Relaxed structures: amorphous SiO2/HfO2 with an oxide layer of 50% Ba and 50% Na

Each slab has the added oxide between SiO2 below and HfO2 above. Learned potentials melted, quenched and relaxed it. DFT then relaxed only its middle, for up to 12 steps.

A slab (Ba4Hf24Na4O102Si24), relaxed in r2SCAN:
158
Lattice="10.5 0 0 0 10.5 0 0 0 29" pbc="T T F"
O 4.412 6.795 5.274
O 7.144 5.593 5.375
O 6.762 8.245 5.413
O 9.366 8.758 5.422
O 7.743 0.365 5.607
O 1.712 7.989 5.604
O 1.966 5.513 5.809
Si 6.051 6.814 5.788
O 9.973 4.476 5.856
Si 2.872 6.86 5.994
Si 7.913 9.271 6.002
O 7.751 3.126 6.152
Si 8.308 4.665 6.178
Si 0.274 8.526 6.241
O 5.55 1.588 6.283
Si 7.18 1.645 6.482
Si 0.908 4.649 6.715
O 0.64 10.018 6.733
O 3.124 0.401 6.834
O 1.903 3.441 7.238
Si 4.538 0.977 7.401
O 5.881 6.712 7.4
O 10.245 7.582 7.441
O 8.402 5.485 7.575
O 3.268 7.054 7.572
Si 1.796 0.036 7.704
O 7.734 9.245 7.651
O 4.245 4.676 7.776
O 7.498 1.3 8.06
O 0.429 5.288 8.148
Si 4.544 6.226 8.158
Si 9.655 6.299 8.226
Si 3.195 3.532 8.25
O 5.365 10.351 8.251
O 4.045 2.17 8.359
O 1.057 1.199 8.598
Si 6.973 10.341 8.609
O 2.264 9.379 8.749
O 10.035 9.734 9.599
O 2.608 3.756 9.75
O 4.746 6.461 9.713
O 9.385 6.958 9.682
Si 0.344 0.627 9.964
Na 7.566 3.185 9.986
O 7.284 10.049 10.098
Si 9.922 8.318 10.442
Si 2.203 9.16 10.373
O 9.881 1.684 10.633
Na 4.12 1.004 10.658
O 1.031 8.093 10.828
O 1.624 0.126 10.914
O 3.728 8.992 10.896
O 6.011 2.015 11.031
Si 4.716 5.882 11.235
Si 2.667 3.924 11.399
O 5.742 4.648 11.356
O 3.207 5.448 11.607
O 8.809 8.6 11.596
Si 7.641 9.785 11.655
O 3.8 2.908 11.956
O 8.425 3.321 12.032
Si 9.149 1.939 12.138
Si 5.497 3.103 12.063
O 1.291 3.706 12.173
O 5.124 7.098 12.202
Si 4.705 8.677 12.253
O 6.207 9.359 12.26
O 8.272 0.559 12.369
O 10.318 1.834 13.268
O 3.895 9.156 13.489
O 5.875 3.219 13.601
Si 0.772 3.181 13.697
Ba 7.849 5.014 14.035
Ba 1.419 9.93 14.161
O 10.32 4.232 14.431
O 1.928 2.501 14.56
O 9.982 8.291 14.807
Ba 4.303 1.99 15.371
Ba 5.474 8.452 15.625
O 7.284 6.649 15.933
Na 10.199 1.906 16.046
Na 10.316 6.052 16.04
O 3.091 10.272 16.012
Si 9.528 9.091 16.118
O 8.083 9.918 16.133
O 0.224 10.188 16.457
O 9.356 8.055 17.414
O 4.071 7.809 17.596
O 8.848 4.876 17.699
Hf 2.162 10.445 17.712
O 6.213 1.584 17.777
O 8.761 1.694 17.793
O 3.495 1.81 17.757
O 3.591 4.955 17.843
O 1.021 1.767 17.866
O 6.329 4.885 17.895
O 1.08 5.103 17.863
Hf 7.587 6.635 17.898
O 1.476 8.455 18.02
O 6.597 8.588 17.975
Hf 7.521 10.465 18.058
Hf 7.601 3.303 18.344
Hf 2.511 6.704 18.33
Hf 2.333 3.379 18.365
O 3.777 10.158 19.095
Hf 4.827 1.467 19.349
Hf 5.006 8.447 19.316
Hf 10.336 8.472 19.297
O 9.033 10.157 19.312
Hf 10.172 1.5 19.37
Hf 4.963 5.005 19.408
Hf 10.14 5.07 19.368
O 9.04 6.788 19.484
O 9.01 3.306 19.746
O 6.292 6.711 19.731
O 3.752 3.269 19.783
O 0.988 10.345 19.762
O 6.238 10.357 19.803
O 6.267 3.221 19.862
O 1.005 3.313 19.87
O 1.044 6.739 19.855
O 3.757 6.731 19.852
O 5.12 1.52 21.506
O 10.373 1.519 21.482
O 5.119 5.019 21.505
O 10.372 5.018 21.482
O 5.119 8.519 21.506
O 10.372 8.518 21.482
O 2.401 1.512 21.691
O 7.646 1.521 21.69
O 2.4 5.014 21.689
O 7.646 5.019 21.69
O 2.401 8.515 21.691
O 7.644 8.52 21.692
Hf 1.287 3.263 21.967
Hf 6.531 3.269 21.988
Hf 1.286 6.765 21.967
Hf 6.531 6.768 21.987
Hf 1.287 10.264 21.97
Hf 6.531 10.27 21.987
Hf 3.867 1.513 23.089
Hf 9.124 1.518 23.07
Hf 3.866 5.013 23.087
Hf 9.124 5.017 23.069
Hf 3.867 8.513 23.089
Hf 9.123 8.518 23.07
O 10.417 3.265 23.438
O 10.416 6.769 23.436
O 10.414 10.268 23.438
O 2.719 3.264 23.505
O 5.162 3.267 23.463
O 7.977 3.27 23.506
O 2.719 6.763 23.505
O 5.162 6.765 23.462
O 7.977 6.768 23.504
O 2.718 10.263 23.51
O 5.162 10.267 23.462
O 7.976 10.271 23.505

A slab (Ba4Hf24Na4O102Si24), relaxed in r2SCAN:
158
Lattice="10.5 0 0 0 10.5 0 0 0 29" pbc="T T F"
O 4.008 6.889 5.345
O 0.987 2.714 5.483
O 1.86 5.415 5.471
O 1.375 8.033 5.529
O 0.278 0.039 5.675
O 5.607 4.732 5.715
O 6.736 7.254 5.73
Si 2.464 6.873 5.941
O 9.162 8.438 5.883
Si 5.41 6.345 6.039
O 5.872 1.86 6.066
Si 0.933 4.253 6.104
O 9.908 4.815 6.21
Si 0.179 8.973 6.182
Si 1.073 1.298 6.334
O 6.916 9.828 6.328
Si 6.163 3.413 6.532
Si 7.649 8.38 6.52
O 2.594 0.757 6.556
O 7.766 3.491 6.551
Si 6.219 0.589 7.063
Si 8.824 4.387 7.35
O 1.383 4.031 7.634
O 5.21 6.527 7.637
O 2.664 7.051 7.561
O 4.829 0.07 7.759
O 0.377 8.959 7.78
O 0.527 1.597 7.864
Si 3.307 0.58 8.011
O 5.564 3.476 8.033
O 8.032 5.595 8.03
O 7.77 8.082 8.131
O 7.292 1.156 8.175
Si 3.836 6.4 8.488
O 3.392 2.081 8.633
Si 0.557 3.048 8.613
O 9.531 3.603 8.591
O 3.46 4.846 8.611
Si 4.21 3.451 8.897
O 2.446 10.055 8.973
Si 8.177 6.845 9.054
Si 1.27 8.998 9.103
O 9.721 6.898 9.523
Si 7.056 1.157 9.784
O 4.175 7.205 9.817
O 1.593 7.561 9.79
O 5.569 1.774 9.878
O 1.156 2.939 10.088
O 7.335 6.993 10.412
O 0.216 9.306 10.461
O 7.952 2.208 10.594
O 4.08 3.442 10.625
O 6.858 10.272 10.628
Si 0.226 7.397 10.675
Si 5.016 2.275 11.304
O 7.754 4.64 11.262
O 10.051 1.291 11.396
Si 4.375 7.3 11.434
Si 0.944 2.179 11.514
Si 7.072 6.044 11.719
O 1.772 0.698 11.798
O 5.431 6.076 11.806
O 5.038 8.745 11.82
Si 0.293 10.396 11.787
Si 7.678 3.143 11.912
Si 5.896 10.115 12.003
O 4.692 0.849 12.058
Na 2.854 4.826 12.067
O 0.042 6.901 12.117
O 3.028 7.066 12.21
O 6.077 2.974 12.292
O 1.227 3.21 12.663
Na 8.41 8.447 13.146
O 10.311 9.669 13.078
O 8.535 2.947 13.228
O 7.632 6.423 13.155
O 6.822 10.175 13.291
Ba 10.005 5.029 13.893
O 3.71 4.386 14.135
Na 5.598 5.713 14.101
Ba 2.455 8.669 14.126
Ba 2.909 2.044 14.449
Ba 8.72 0.739 14.811
O 4.065 7.028 15.207
O 1.179 6.718 15.316
Hf 2.991 5.476 15.541
O 1.286 0.247 15.554
O 1.441 3.82 15.683
O 7.465 9.522 16.5
Na 5.96 7.416 16.651
O 7.368 1.956 16.986
O 4.393 4.814 16.975
O 7.135 5.179 16.962
O 9.902 8.877 17.048
O 4.643 9.332 17.034
O 4.748 1.895 17.063
O 9.837 5.352 17.095
O 10.231 1.897 17.246
Hf 0.507 7.126 17.16
Hf 6.174 0.189 17.42
Hf 0.774 10.427 17.366
Hf 6.127 3.589 17.464
Hf 0.681 3.772 17.476
O 1.887 8.543 17.648
O 1.9 5.723 17.732
O 2.36 0.363 18.501
O 2.311 3.384 18.599
Hf 8.419 5.48 18.591
O 7.461 7.284 18.623
Hf 3.58 9.009 18.603
Hf 3.613 1.865 18.734
Hf 8.717 1.896 18.688
Hf 3.543 5.255 18.724
Hf 8.599 8.885 18.667
O 7.491 0.135 18.964
O 7.473 3.612 18.966
O 4.328 7.113 19.046
O 10.027 0.124 19.138
O 9.998 7.158 19.098
O 4.847 0.175 19.202
O 4.851 3.628 19.183
O 9.958 3.65 19.174
O 3.596 1.882 20.815
O 8.847 1.885 20.804
O 3.596 5.381 20.815
O 8.85 5.387 20.801
O 3.593 8.889 20.816
O 8.847 8.896 20.801
O 0.878 1.886 21.007
O 6.125 1.883 21.009
O 0.879 5.383 21.003
O 6.125 5.386 21.001
O 0.876 8.887 21.008
O 6.122 8.886 21.002
Hf 5.008 0.135 21.298
Hf 10.262 0.138 21.289
Hf 5.011 3.634 21.295
Hf 10.264 3.634 21.286
Hf 5.01 7.135 21.296
Hf 10.266 7.135 21.284
Hf 2.348 1.883 22.401
Hf 7.602 1.884 22.392
Hf 2.347 5.381 22.399
Hf 7.601 5.386 22.386
Hf 2.346 8.884 22.402
Hf 7.599 8.886 22.387
O 1.2 0.136 22.822
O 3.644 0.134 22.777
O 6.454 0.133 22.82
O 8.896 0.138 22.764
O 1.2 3.635 22.822
O 3.645 3.63 22.771
O 6.455 3.638 22.817
O 8.895 3.636 22.757
O 1.203 7.132 22.817
O 3.645 7.133 22.771
O 6.456 7.137 22.815
O 8.898 7.138 22.754

A slab (Ba4Hf24Na4O102Si24), relaxed in r2SCAN:
158
Lattice="10.5 0 0 0 10.5 0 0 0 29" pbc="T T F"
O 7.545 0.778 5.311
O 10.329 0.141 5.427
O 1.851 8.677 5.538
O 4.796 1.503 5.654
O 2.276 0.732 5.804
O 6.737 3.185 5.822
O 2.401 5.958 5.756
Si 8.825 0.057 6.039
O 4.416 7.71 6.04
O 8.548 8.969 6.034
Si 6.364 1.635 6.067
Si 1.202 10.078 6.132
O 6.147 5.694 6.234
Si 2.773 7.508 6.192
O 2.776 3.269 6.314
Si 3.366 1.736 6.421
Si 2.027 4.667 6.724
O 0.393 4.509 6.77
Si 6.69 4.343 6.935
O 9.346 6.672 6.975
Si 5.548 6.995 6.996
Si 8.456 7.984 7.3
O 8.212 4.478 7.478
O 6.854 7.806 7.508
O 8.913 0.657 7.571
O 6.475 1.238 7.65
Si 9.656 5.201 7.586
O 0.888 9.844 7.722
O 2.497 7.604 7.791
O 3.584 1.217 7.937
O 5.593 3.934 8.077
O 2.55 5.073 8.212
O 4.798 6.534 8.356
Si 7.773 1.135 8.633
O 9.142 8.653 8.604
Si 3.217 6.475 8.702
Si 0.05 9.358 9.024
O 10.115 5.268 9.133
O 8.377 2.495 9.293
Si 3.448 1.551 9.546
O 3.85 3.083 9.742
Si 5.116 4.06 9.674
O 0.903 8.193 9.745
O 7.385 0.202 9.9
O 1.927 1.498 10.149
O 10.232 10.478 10.113
O 2.767 6.741 10.267
O 6.332 3.447 10.541
O 4.674 5.376 10.459
O 4.324 0.669 10.607
Si 7.877 3.158 10.692
Si 10.156 4.895 10.685
O 0.487 3.539 10.967
O 8.643 4.499 11.152
Si 1.305 7.442 11.161
O 0.151 6.237 11.417
Si 7.573 0.443 11.488
Si 1.27 2.211 11.454
Si 3.809 6.23 11.743
Si 10.33 10.143 11.702
O 8.05 1.979 11.82
O 0.61 8.79 12.078
O 8.74 9.997 12.138
Si 4.719 0.834 12.221
O 6.229 0.126 12.287
O 0.344 1.092 12.252
O 4.878 7.263 12.316
O 2.313 7 12.417
O 4.862 2.445 12.568
O 2.264 2.672 12.61
O 3.698 4.881 12.719
Si 3.621 3.349 13.193
O 3.842 0.163 13.332
Ba 7.026 7.85 13.416
Na 3.031 8.722 13.521
Na 0.42 7.247 13.874
Na 9.119 1.269 13.996
O 8.208 6.078 14.692
O 1.181 9.665 14.736
O 3.678 3.26 14.786
O 8.617 9.576 14.962
Ba 6.34 4.032 15.089
O 7.396 1.452 15.517
Ba 2.91 0.84 15.715
O 9.218 3.788 15.758
O 10.443 7.366 16.1
O 6.114 8.283 16.103
Hf 10.384 9.381 16.094
Hf 9.232 5.77 16.321
Hf 7.238 9.967 16.289
Na 2.687 4.381 16.536
O 10.201 0.937 16.854
Hf 8.734 2.308 16.938
O 4.629 5.496 17.398
O 4.81 0.207 17.5
O 6.956 3.358 17.478
O 0.542 5.144 17.499
O 7.676 5.95 17.609
O 8.556 9.066 17.603
O 1.274 9.625 17.617
Hf 5.766 7.099 17.769
O 7.498 0.803 17.926
O 4.055 2.946 17.998
Hf 5.735 1.931 18.333
O 3.904 7.949 18.357
O 1.342 2.49 18.569
Ba 1.289 7.405 18.744
Hf 0.817 0.637 18.82
O 9.194 3.168 18.773
O 6.266 8.55 19.1
Hf 0.521 4.168 19.198
Hf 4.341 4.513 19.199
Hf 7.657 4.512 19.218
Hf 4.363 9.648 19.187
Hf 7.795 9.855 19.31
O 2.617 0.167 19.713
O 2.452 5.21 19.674
O 5.973 5.791 19.666
O 9.582 0.263 19.768
O 5.981 0.444 19.829
O 5.998 3.255 19.782
O 9.468 5.518 19.799
O 0.769 4.317 21.414
O 4.27 4.316 21.411
O 7.772 4.318 21.409
O 0.762 9.568 21.406
O 4.271 9.566 21.406
O 7.781 9.568 21.406
O 0.769 1.595 21.601
O 4.27 1.592 21.602
O 7.772 1.595 21.598
O 0.767 6.842 21.602
O 4.269 6.841 21.603
O 7.769 6.844 21.598
Hf 2.517 0.481 21.89
Hf 6.023 0.479 21.888
Hf 9.52 0.476 21.892
Hf 2.517 5.727 21.896
Hf 6.02 5.728 21.893
Hf 9.518 5.726 21.894
Hf 0.769 3.061 22.996
Hf 4.27 3.063 22.993
Hf 7.772 3.062 22.991
Hf 0.766 8.315 22.991
Hf 4.269 8.314 22.99
Hf 7.771 8.314 22.989
O 2.519 1.915 23.417
O 6.021 1.914 23.416
O 9.52 1.911 23.419
O 2.52 4.357 23.369
O 6.021 4.356 23.364
O 9.515 4.354 23.368
O 2.518 7.167 23.418
O 6.02 7.166 23.417
O 9.517 7.162 23.418
O 2.516 9.607 23.358
O 6.022 9.607 23.358
O 9.52 9.605 23.369

A slab (Ba4Hf24Na4O102Si24), relaxed in r2SCAN:
158
Lattice="10.5 0 0 0 10.5 0 0 0 29" pbc="T T F"
O 3.939 5.173 5.394
O 6.318 6.711 5.371
O 8.316 8.392 5.55
O 1.421 1.264 5.625
O 9.181 1.003 5.691
O 1.202 4.577 5.69
O 3.978 0.631 5.826
O 0.269 9.429 5.826
O 8.992 4.563 5.888
O 10.44 6.802 5.897
O 5.67 9.144 5.858
O 6.534 1.057 6.05
Si 5.37 5.598 6.063
Si 6.825 8.054 6.133
Si 0.126 0.5 6.209
O 6.305 4.277 6.219
Si 2.709 4.539 6.282
Si 9.786 8.22 6.256
Si 10.389 5.257 6.37
Si 5.329 0.082 6.5
Si 2.78 1.459 6.494
O 3.137 3.019 6.579
Si 7.97 1.132 6.773
Si 7.769 4.099 6.878
O 8.038 2.604 7.408
O 4.993 6.322 7.464
O 2.613 5.385 7.666
O 0.086 0.824 7.821
O 7.034 8.044 7.761
O 9.595 8.329 7.872
O 8.042 10.459 7.885
O 2.591 0.856 7.995
O 10.423 5.112 8.005
O 5.168 0.045 8.123
O 7.86 4.992 8.227
Si 3.793 6.082 8.507
Si 8.206 8.943 8.45
Si 1.27 0.757 8.922
Si 9.235 4.966 9.097
O 3.309 7.464 9.212
O 4.368 2.101 9.45
Na 0.961 7.011 9.439
O 4.12 4.846 9.54
Si 4.947 0.582 9.645
O 1.093 9.875 9.716
O 1.261 1.97 9.966
O 8.272 9.038 10.033
O 9.109 6.306 10.054
O 9.678 3.858 10.185
O 3.94 9.923 10.234
Si 4.272 3.452 10.364
Si 3.697 8.344 10.608
O 6.188 0.693 10.671
O 1.469 5.231 10.808
O 5.607 3.615 11.169
Si 0.253 4.421 11.349
Si 1.222 9.694 11.331
O 2.221 8.431 11.444
Si 1.81 2.108 11.495
O 3.131 3.004 11.476
O 4.694 7.55 11.488
Si 8.677 6.105 11.647
Si 8.664 9.116 11.596
O 7.422 5.162 11.87
O 10.246 9.373 11.853
O 1.82 0.556 12.03
O 0.617 3.011 12.231
O 8.393 7.611 12.179
Si 6.653 0.91 12.272
O 7.397 2.392 12.429
Si 6.573 3.832 12.443
O 9.904 5.356 12.392
O 7.84 10.223 12.385
Na 2.556 6.389 12.659
O 5.551 0.668 13.364
Ba 6.088 7.228 13.635
O 5.886 4.312 13.766
Na 3.432 0.099 14.018
O 2.208 2.132 14.4
Hf 0.423 2.625 14.418
O 0.254 7.906 14.629
O 9.928 0.908 14.73
O 2.733 6.171 14.897
O 4.371 8.645 14.95
O 0.384 4.426 15.206
Hf 9.596 9.411 15.267
O 7.884 8.408 15.351
Ba 4.101 3.642 15.59
Hf 0.863 6.435 15.763
O 5.868 6.499 16.083
Hf 3.916 7.216 16.235
Ba 5.935 10.298 16.191
O 2.02 7.716 16.962
O 9.771 6.645 17.117
Hf 7.52 6.91 17.102
O 9.748 9.673 17.102
O 4.258 1.565 17.153
O 3.532 5.38 17.409
O 7.982 5.052 17.795
O 4.365 8.561 17.825
O 7.444 8.64 18.121
O 0.95 4.159 18.4
Hf 9.927 5.365 18.877
O 6.233 6.616 18.902
Hf 2.417 8.365 18.881
O 6.01 0.107 18.977
O 5.99 3.125 19.003
Hf 9.522 8.837 18.974
O 0.895 9.518 19.02
Ba 0.963 1.552 19.134
Hf 4.613 1.569 19.055
Hf 2.628 5.115 19.081
Na 7.727 1.654 19.173
O 1.142 6.627 19.228
Hf 5.702 8.614 19.293
Hf 6.873 4.771 19.45
O 3.309 3.257 19.689
O 8.731 3.744 19.731
O 8.876 6.93 19.719
O 3.409 10.367 19.678
O 3.616 6.938 19.774
O 8.9 10.45 19.754
O 4.947 1.637 21.334
O 10.197 1.636 21.332
O 4.948 5.142 21.334
O 10.197 5.146 21.33
O 4.948 8.643 21.334
O 10.199 8.644 21.331
O 2.42 1.647 21.528
O 7.669 1.647 21.528
O 2.42 5.146 21.529
O 7.669 5.146 21.526
O 2.42 8.645 21.527
O 7.671 8.645 21.527
Hf 3.534 3.397 21.82
Hf 8.783 3.398 21.817
Hf 3.535 6.897 21.817
Hf 8.786 6.896 21.815
Hf 3.536 10.396 21.817
Hf 8.786 10.396 21.815
Hf 0.95 1.643 22.916
Hf 6.2 1.643 22.918
Hf 0.949 5.145 22.916
Hf 6.2 5.145 22.919
Hf 0.949 8.644 22.916
Hf 6.201 8.644 22.918
O 2.097 3.395 23.344
O 4.907 3.395 23.292
O 7.348 3.397 23.344
O 10.157 3.397 23.286
O 2.097 6.895 23.342
O 4.907 6.899 23.29
O 7.349 6.894 23.342
O 10.156 6.897 23.288
O 2.097 10.395 23.341
O 4.907 10.396 23.29
O 7.348 10.395 23.34
O 10.156 10.396 23.288

A slab (Ba4Hf24Na4O102Si24), relaxed in r2SCAN:
158
Lattice="10.5 0 0 0 10.5 0 0 0 29" pbc="T T F"
O 1.486 5.811 5.182
O 2.027 2.975 5.438
O 1.448 0.438 5.476
O 0.643 8.482 5.539
O 9.312 0.175 5.857
O 3.98 1.221 5.854
O 10.128 4.132 5.935
Si 1.259 4.335 5.896
O 6.756 0.891 6.019
Si 1.515 7.2 6.091
O 5.111 9.277 6.1
Si 0.287 9.986 6.098
Si 2.407 1.551 6.172
O 3.102 7.544 6.305
Si 5.26 0.381 6.424
Si 8.188 0.898 6.831
Si 4.492 8.036 6.983
O 7.865 5.227 7.112
O 8.543 2.497 7.158
Si 9.067 4.085 7.191
O 5.612 6.841 7.179
O 1.867 4.511 7.399
O 0.76 6.857 7.498
O 0.387 9.993 7.721
O 2.063 1.444 7.802
O 5.217 0.581 8.025
Si 6.961 6.324 7.977
O 8.077 10.421 8.176
Si 0.943 5.465 8.319
O 10.018 4.666 8.442
O 7.754 7.709 8.41
O 4.125 8.691 8.44
Si 0.948 0.635 8.723
Si 4.861 9.972 9.133
Si 7.735 9.159 9.162
O 10.374 1.714 9.266
O 6.677 5.442 9.331
O 1.512 5.898 9.736
O 6.237 9.4 9.775
O 8.261 3.247 9.936
O 1.484 10.249 9.965
O 4.037 0.282 10.23
O 8.733 9.075 10.427
Si 9.433 2.256 10.488
Si 7.234 4.408 10.473
O 5.914 3.637 11.042
O 8.755 1.014 11.245
O 2.822 2.523 11.326
Si 1.398 6.392 11.26
O 1.924 7.957 11.444
Si 1.501 9.557 11.424
Si 3.577 1.071 11.548
O 10.381 3.009 11.569
O 8.002 5.263 11.602
O 10.415 6.31 11.844
Si 8.986 9.984 11.788
O 2.407 5.334 11.983
O 0.082 9.717 12.149
O 2.616 10.438 12.281
O 4.908 1.462 12.392
Si 2.724 3.791 12.405
Si 5.517 3.008 12.494
Si 9.12 5.744 12.703
O 4.207 3.878 13.062
O 8.108 9.716 13.056
Si 0.003 3.116 13.205
Na 6.733 8.04 13.165
O 1.617 3.363 13.498
O 6.65 3.134 13.551
O 9.7 4.483 13.59
O 8.504 6.786 13.695
O 10.061 1.919 14.116
Ba 7.743 1.249 14.843
Ba 2.669 8.152 14.846
O 5.179 7.963 14.988
Ba 5.734 4.859 15.364
Na 1.073 1.414 15.598
Ba 9.512 8.117 15.717
Na 9.457 4.439 16.116
O 1.234 6.598 16.084
O 2.137 10.116 16.141
Si 6.194 8.172 16.209
O 7.002 9.59 16.154
O 7.307 3.242 16.273
O 7.167 6.853 16.29
Na 4.303 0.497 16.361
O 5.657 8.238 17.769
O 5.846 1.237 17.885
O 0.619 1.406 17.893
O 0.53 4.551 17.902
O 3.013 8.174 17.948
O 0.465 8.44 17.884
O 8.367 1.197 17.989
O 3.144 1.423 18.037
O 3.061 4.756 17.991
O 5.836 4.853 17.967
Hf 1.697 6.473 18.005
O 8.374 4.884 18.097
Hf 7.075 3.028 18.223
O 8.283 8.298 18.173
Hf 1.792 10.023 18.163
Hf 7.111 6.479 18.442
Hf 7.092 10.092 18.355
Hf 1.8 3.039 18.506
Hf 4.498 1.288 19.536
Hf 9.734 1.295 19.527
Hf 4.434 4.829 19.523
O 0.334 6.532 19.548
Hf 4.316 8.236 19.525
Hf 9.745 4.765 19.566
Hf 9.757 8.333 19.566
O 5.565 3.037 19.681
O 5.589 9.966 19.698
O 0.358 10.099 19.735
O 5.601 6.603 19.782
O 0.393 3.011 19.933
O 8.351 3.027 19.926
O 3.068 10.008 19.896
O 3.097 3.073 20.049
O 3.074 6.523 19.974
O 8.33 10.088 20.011
O 8.365 6.531 20.055
O 4.233 1.289 21.673
O 9.48 1.298 21.661
O 4.237 4.791 21.671
O 9.482 4.796 21.665
O 4.237 8.284 21.676
O 9.485 8.293 21.666
O 1.706 1.284 21.857
O 6.953 1.299 21.865
O 1.707 4.784 21.859
O 6.955 4.801 21.87
O 1.711 8.283 21.864
O 6.955 8.296 21.868
Hf 8.069 3.048 22.15
Hf 8.068 10.048 22.148
Hf 2.823 3.036 22.151
Hf 2.825 6.532 22.154
Hf 8.07 6.547 22.154
Hf 2.823 10.035 22.155
Hf 0.233 1.286 23.245
Hf 0.234 4.784 23.248
Hf 0.235 8.284 23.25
Hf 5.485 1.294 23.259
Hf 5.484 4.794 23.261
Hf 5.486 8.291 23.263
O 4.19 3.043 23.628
O 9.441 3.044 23.621
O 4.187 6.535 23.636
O 9.439 6.542 23.627
O 4.187 10.041 23.634
O 9.438 10.048 23.619
O 1.382 3.033 23.672
O 6.633 3.045 23.681
O 1.38 6.531 23.673
O 6.633 6.547 23.687
O 1.378 10.034 23.673
O 6.63 10.045 23.678

A slab (Ba4Hf24Na4O102Si24), relaxed in r2SCAN:
158
Lattice="10.5 0 0 0 10.5 0 0 0 29" pbc="T T F"
O 1.109 0.936 5.345
O 3.78 10.468 5.266
O 6.567 9.819 5.525
O 9.047 0.356 5.556
O 8.426 7.992 5.684
Si 2.573 0.771 6.026
Si 8.095 9.594 6.057
Si 10.237 1.318 6.18
O 10.096 2.97 6.19
O 6.473 6.124 6.182
Si 5.128 10.182 6.191
O 3.135 2.263 6.364
O 8.878 5.301 6.429
Si 7.968 6.648 6.539
O 5.051 3.951 6.71
O 5.435 1.147 6.872
O 4.681 8.892 7.076
Si 4.541 2.48 7.161
Si 9.962 4.317 7.153
Si 5.628 5.337 7.333
O 0.673 5.413 7.432
O 2.347 10.496 7.462
O 10.433 0.871 7.735
O 8.275 9.634 7.67
O 4.578 6.407 7.941
O 2.32 7.533 7.851
O 7.896 7.128 8.108
Si 3.906 7.888 8.089
Si 0.96 6.769 8.326
O 10.276 7.886 8.314
O 6.603 4.826 8.531
Si 1.273 0.52 8.566
O 9.624 3.639 8.599
Si 8.754 8.41 8.622
O 4.354 2.448 8.767
O 1.817 1.989 8.949
O 4.108 8.656 9.487
Si 3.029 2.777 9.648
O 2.828 4.378 9.671
O 1.263 6.438 9.867
O 0.669 10.228 9.872
Si 6.859 4.67 10.128
O 8.842 8.851 10.149
Si 9.619 3.743 10.293
O 7.957 3.478 10.443
Si 2.397 5.611 10.622
O 7.219 6.184 10.686
Si 10.09 9.548 10.942
O 5.561 4.243 11.027
O 3.635 6.596 10.976
Si 4.09 8.139 11.003
O 0.087 2.517 11.072
O 9.88 5.066 11.071
O 2.875 2.232 11.174
O 5.585 8.171 11.601
O 0.583 8.586 11.829
O 3.19 9.173 11.849
Si 1.421 2.061 11.95
Na 7.515 1.675 12.031
Si 6.708 7.051 11.95
O 1.896 5.136 12.065
O 9.183 10.298 12.089
O 1.379 0.512 12.47
Si 1.769 9.41 12.639
Si 5.603 4.369 12.677
O 7.868 7.909 12.688
O 6.083 5.955 13.007
O 4.088 4.195 13.231
O 1.683 2.928 13.324
O 6.621 3.35 13.309
Si 8.336 9.454 13.321
Si 2.492 4.39 13.384
Ba 10.163 6.168 13.496
O 7.099 10.408 13.646
O 1.969 8.979 14.137
O 9.258 8.93 14.508
Ba 4.49 10.304 14.511
O 1.994 5.163 14.653
Na 2.761 7.151 15.515
Na 0.515 9.889 15.491
Ba 7.023 2.408 15.588
Ba 7.078 7.17 15.554
O 9.174 5.254 15.75
O 4.549 1.804 15.895
Na 2.042 3.255 15.944
O 4.763 8.353 15.903
O 8.508 3.127 17.603
Hf 9.682 5.155 17.643
O 8.475 7.151 17.638
O 3.29 10.335 17.571
O 0.517 3.318 17.652
O 3.28 3.513 17.732
O 5.828 3.491 17.726
O 3.288 6.73 17.684
O 0.484 6.958 17.67
O 0.536 10.395 17.706
O 5.814 10.404 17.703
O 8.56 10.421 17.702
O 5.833 6.721 17.775
Hf 4.452 1.615 17.883
Hf 4.512 8.627 17.883
Hf 9.728 1.608 18.231
Hf 9.705 8.679 18.207
Hf 4.472 5.118 18.258
Hf 7.165 3.371 19.246
O 8.276 5.134 19.155
Hf 1.864 6.837 19.216
Hf 1.974 10.354 19.2
Hf 1.861 3.428 19.253
Hf 7.173 6.902 19.274
Hf 7.098 10.4 19.258
O 2.982 1.625 19.363
O 3.012 8.593 19.373
O 8.303 1.617 19.629
O 5.767 1.654 19.641
O 0.522 5.126 19.606
O 5.778 8.62 19.629
O 8.307 8.681 19.622
O 0.522 1.65 19.738
O 3.056 5.137 19.67
O 0.524 8.633 19.719
O 5.817 5.113 19.785
O 1.671 3.382 21.375
O 6.924 3.382 21.381
O 1.674 6.878 21.373
O 6.924 6.883 21.382
O 1.673 10.379 21.375
O 6.927 10.379 21.38
O 4.399 3.384 21.577
O 9.645 3.383 21.569
O 4.397 6.885 21.576
O 9.647 6.885 21.568
O 4.396 10.386 21.577
O 9.648 10.383 21.569
Hf 0.262 1.635 21.857
Hf 5.513 1.635 21.869
Hf 0.261 5.134 21.855
Hf 5.513 5.136 21.866
Hf 0.263 8.634 21.856
Hf 5.511 8.636 21.867
Hf 2.925 3.383 22.962
Hf 8.178 3.381 22.963
Hf 2.925 6.881 22.962
Hf 8.18 6.884 22.963
Hf 2.923 10.383 22.963
Hf 8.181 10.38 22.963
O 1.632 1.633 23.33
O 6.886 1.632 23.338
O 1.632 5.134 23.329
O 6.885 5.136 23.338
O 1.631 8.633 23.33
O 6.885 8.638 23.337
O 4.072 1.634 23.392
O 9.328 1.632 23.385
O 4.073 5.134 23.39
O 9.326 5.134 23.382
O 4.071 8.634 23.39
O 9.328 8.632 23.386
